Relaxed surfaces of Tl3Hf6C4 (P-6m2)

Miller indices refer to the conventional cell with roughly a = 3.3 Å, c = 22.8 Å. A slab's termination, or an adsorbate's site, needn't be the most stable one. Unless it was free, the lattice is the bulk crystal's, which may come from another functional.

A (0001) slab (4 C, 6 Hf and 3 Tl atoms), relaxed in r2SCAN:
13
Lattice="3.3324 0 0 -1.6662 2.886 0 0 0 35.0008" pbc="T T F"
Tl 0 0 7.406
Hf 1.666 0.962 9.979
C 0 1.924 11.122
Hf 0 0 12.494
C 1.666 0.962 13.89
Hf 0 1.924 15.011
Tl 0 0 17.5
Hf 0 1.924 19.989
C 1.666 0.962 21.111
Hf 0 0 22.507
C 0 1.924 23.879
Hf 1.666 0.962 25.022
Tl 0 0 27.595
